Relaxed surfaces of GaSi4AlNi3 (Imm2)

Miller indices refer to the conventional cell with roughly a = 3.9 Å, b = 11.6 Å, c = 5.5 Å. A slab's termination, or an adsorbate's site, needn't be the most stable one. Unless it was free, the lattice is the bulk crystal's, which may come from another functional.

A (031) slab (4 Al, 4 Ga, 12 Ni and 16 Si atoms), relaxed in r2SCAN with the first 18 atoms held:
36
Lattice="3.8319 0 0 1.9159 10.0212 0 0 0 25.0235" pbc="T T F"
Al 3.832 6.673 10.136
Si 3.832 0.02 10.164
Si 1.916 3.368 10.153
Ni 1.916 1.186 10.86
Ni 1.916 7.801 10.931
Ni 3.832 4.416 11.018
Si 3.832 2.22 11.729
Si 1.916 5.581 11.7
Ga 3.832 8.948 11.741
Al 1.916 1.114 13.283
Si 3.832 4.482 13.31
Si 1.916 7.83 13.299
Ni 1.916 5.648 14.007
Ni 3.832 2.242 14.078
Ni 3.832 8.878 14.164
Si 3.832 0.022 14.847
Ga 1.916 3.389 14.887
Si 3.832 6.682 14.875
Al 3.833 2.191 7.071
Si 1.917 5.598 7.145
Si 3.833 8.943 7.145
Ni 3.834 6.754 7.734
Ni 1.917 3.333 7.84
Ni 1.917 9.97 7.876
Si 1.917 1.103 8.515
Ga 3.833 4.489 8.562
Si 1.918 7.785 8.579
Si 3.829 2.273 16.458
Al 1.914 5.572 16.461
Si 3.831 8.958 16.488
Ni 3.831 0.091 17.143
Ni 3.83 6.714 17.172
Ni 1.913 3.317 17.293
Si 1.916 1.116 17.87
Si 3.83 4.459 17.864
Ga 1.915 7.869 17.97

A (101) slab (4 Al, 4 Ga, 12 Ni and 16 Si atoms), relaxed in r2SCAN with the first 18 atoms held:
36
Lattice="6.669 0 0 -3.3331 5.7763 0 0 0 24.9748" pbc="T T F"
Si 4.427 3.851 10.126
Si 1.123 5.759 10.126
Ga 1.089 1.885 10.152
Ni 5.459 1.947 10.922
Ni 2.214 3.834 10.914
Ni -1.042 5.702 10.922
Si 3.307 1.89 11.712
Si -0.016 3.809 11.712
Al 3.329 5.764 11.69
Si 5.557 1.889 13.263
Ga 2.19 3.792 13.289
Si -1.141 5.758 13.263
Ni 3.392 1.831 14.058
Ni -0.109 3.853 14.058
Ni 3.315 5.74 14.051
Al 1.094 1.894 14.826
Si 4.408 3.796 14.848
Si 1.085 5.715 14.848
Ga 3.308 5.728 7.023
Si 3.314 1.915 7.155
Si 0.003 3.827 7.155
Ni 1.093 1.893 7.749
Ni 4.359 0.023 7.832
Ni -2.159 3.787 7.832
Si 5.552 1.884 8.546
Al 2.216 3.838 8.521
Si -1.143 5.75 8.546
Si 3.294 1.905 16.431
Si 0.004 3.806 16.431
Ga 3.301 5.716 16.462
Ni 4.493 3.758 17.145
Ni 1.009 5.77 17.145
Ni 1.095 1.897 17.225
Si 5.537 1.874 17.831
Si -1.144 5.732 17.831
Al 2.209 3.825 17.931

A (100) slab (6 Al, 6 Ga, 18 Ni and 24 Si atoms), relaxed in r2SCAN:
54
Lattice="5.4599 0 0 0 11.5502 0 0 0 23.5597" pbc="T T F"
Ga 0.063 0 6.814
Al 2.653 0 6.892
Ni 1.359 2.131 7.026
Si 2.866 3.896 7.03
Si 5.311 3.911 7.034
Ni 1.344 5.775 6.962
Si 5.311 7.639 7.034
Si 2.866 7.655 7.03
Ni 1.359 9.419 7.026
Ni 4.102 0 8.751
Si 2.737 1.942 8.822
Si 5.45 1.953 8.832
Si 2.737 9.608 8.822
Si 5.45 9.597 8.832
Al 0.003 5.775 8.931
Ga 2.734 5.775 8.914
Ni 4.095 3.779 9.064
Ni 4.095 7.771 9.064
Ga 0.034 0 10.722
Al 2.722 0 10.711
Ni 1.376 2.016 10.737
Ni 1.376 9.534 10.737
Si 0.006 3.875 10.899
Si 2.73 3.861 10.905
Ni 1.367 5.775 10.91
Si 0.006 7.675 10.899
Si 2.73 7.689 10.905
Ni 4.097 0 12.649
Si 0 1.914 12.654
Si 2.736 1.9 12.66
Si 0 9.636 12.654
Si 2.736 9.65 12.66
Ni 4.105 3.759 12.823
Ga 2.764 5.775 12.837
Al 5.452 5.775 12.848
Ni 4.105 7.791 12.823
Ni 1.366 1.996 14.496
Ni 1.366 9.554 14.496
Ga 0.004 0 14.646
Al 2.733 0 14.629
Si 0.008 3.833 14.738
Si 2.72 3.822 14.728
Si 0.008 7.717 14.738
Si 2.72 7.728 14.728
Ni 1.372 5.775 14.809
Si 0.136 1.88 16.53
Si 2.581 1.864 16.526
Ni 4.089 3.644 16.534
Ni 4.089 7.907 16.534
Si 0.136 9.671 16.53
Si 2.581 9.686 16.526
Ni 4.074 0 16.597
Ga 2.793 5.775 16.745
Al 5.383 5.775 16.667

A (010) slab (3 Al, 3 Ga, 9 Ni and 12 Si atoms), relaxed in r2SCAN with the first 9 atoms held:
27
Lattice="3.8319 0 0 0 5.4599 0 0 0 29.3977" pbc="T T F"
Ni 0 1.356 12.765
Ga 1.916 2.759 12.765
Al 1.916 5.436 12.765
Si 0 2.744 14.683
Si 0 5.444 14.673
Ni 1.916 4.099 14.786
Ni 0 1.369 16.519
Si 1.916 0.014 16.622
Si 1.916 2.714 16.633
Ga 0 0.088 6.868
Al 0 2.722 6.959
Ni 1.916 4.141 7.156
Si 1.916 0.074 8.933
Si 1.916 2.701 8.89
Ni 0 1.387 9.048
Ni 1.916 4.102 10.749
Si 0 2.771 10.858
Si 0 5.437 10.854
Ga 0 0.018 18.524
Al 0 2.702 18.537
Ni 1.916 4.079 18.568
Ni 0 1.351 20.497
Si 1.916 2.705 20.498
Si 1.916 5.449 20.523
Ni 1.916 4.066 22.347
Si 0 0.038 22.403
Si 0 2.642 22.4

A (051) slab (5 Al, 5 Ga, 15 Ni and 20 Si atoms), relaxed in r2SCAN with the first 18 atoms held:
45
Lattice="3.8319 0 0 1.9159 14.8211 0 0 0 24.9912" pbc="T T F"
Ni 3.832 5.501 10.458
Si 3.832 1.024 10.557
Si 1.916 6.785 10.878
Ni 1.916 2.312 10.99
Al 3.832 12.549 11.245
Si 3.832 3.507 11.619
Ni 1.916 13.819 11.782
Si 1.916 9.322 11.963
Ga 1.916 0.291 12.33
Ni 3.832 10.529 12.585
Si 3.832 6.053 12.684
Si 1.916 11.813 13.005
Ni 1.916 7.34 13.117
Al 1.916 2.756 13.372
Si 3.832 8.535 13.746
Ni 3.832 4.026 13.91
Si 1.916 14.35 14.09
Ga 1.916 5.319 14.457
Al 3.831 2.509 7.15
Ni 1.915 3.735 7.721
Si 3.832 14.107 7.834
Ga 3.831 5.144 7.973
Ni 3.831 0.446 8.336
Si 1.916 10.851 8.541
Si 1.915 1.685 8.732
Ni 3.832 12.094 8.865
Al 3.832 7.526 9.055
Si 1.916 13.286 9.488
Ni 1.916 8.785 9.703
Si 1.916 4.347 9.888
Ga 3.832 10.07 10.176
Ni 1.916 0.751 14.634
Si 3.831 11.118 14.847
Si 3.832 1.986 15.108
Ni 1.915 12.417 15.291
Al 1.915 7.763 15.54
Si 3.831 13.602 15.885
Ni 3.831 9.043 15.999
Si 3.831 4.469 16.263
Ga 1.915 10.348 16.535
Ni 1.915 5.696 16.831
Si 1.915 1.148 16.897
Si 3.831 6.968 17.149
Ni 3.831 2.403 17.312
Si 1.915 3.628 17.788

A (132) slab (6 Al, 6 Ga, 18 Ni and 24 Si atoms), relaxed in r2SCAN with the first 18 atoms held:
54
Lattice="6.669 0 0 0.0333 9.4097 0 0 0 23.7033" pbc="T T F"
Ni 2.157 5.464 10.841
Al 4.46 1.559 10.869
Ni 0.089 2.326 10.937
Si 2.255 3.122 10.884
Si 6.673 4.673 10.893
Ga 4.455 6.232 10.907
Si 2.25 7.81 10.9
Ni 4.479 8.607 10.88
Si 6.693 9.395 10.867
Si 1.116 1.525 12.825
Ni 3.345 2.323 12.805
Si 5.559 3.11 12.792
Al 3.36 4.683 12.795
Si 1.154 6.247 12.809
Si 5.572 7.798 12.818
Ni 1.056 8.588 12.766
Ga 3.354 9.357 12.833
Ni 5.657 5.451 12.862
Ga 0.162 9.234 6.876
Si 4.33 1.62 7.014
Ni 0.018 2.224 7.021
Si 2.231 3.054 6.987
Al 6.657 4.701 6.979
Ni 4.411 8.665 7.025
Ni 2.319 5.455 7.118
Si 4.515 6.268 7.055
Si 2.269 7.775 7.083
Si 3.361 0.018 8.92
Si 1.107 1.534 8.929
Ga 5.548 3.06 8.912
Si 3.363 4.675 8.948
Si 1.128 6.277 8.901
Al 5.604 7.831 8.911
Ni 3.238 2.353 8.983
Ni 5.597 5.451 8.997
Ni 1.234 8.613 9.045
Ni 6.604 2.29 14.654
Ni 2.24 5.463 14.696
Ni 4.553 8.569 14.718
Si 4.455 1.493 14.767
Ga 2.225 3.082 14.793
Si 0.023 4.638 14.786
Si 4.454 6.245 14.758
Al 2.257 7.836 14.771
Si 0.04 9.358 14.789
Si 5.625 3.128 16.641
Si 3.353 4.636 16.626
Ni 5.533 5.469 16.589
Al 1.073 1.582 16.727
Ni 3.467 2.268 16.658
Si 5.527 7.874 16.702
Ni 1.101 8.591 16.675
Si 3.42 9.324 16.678
Ga 1.221 6.14 16.804
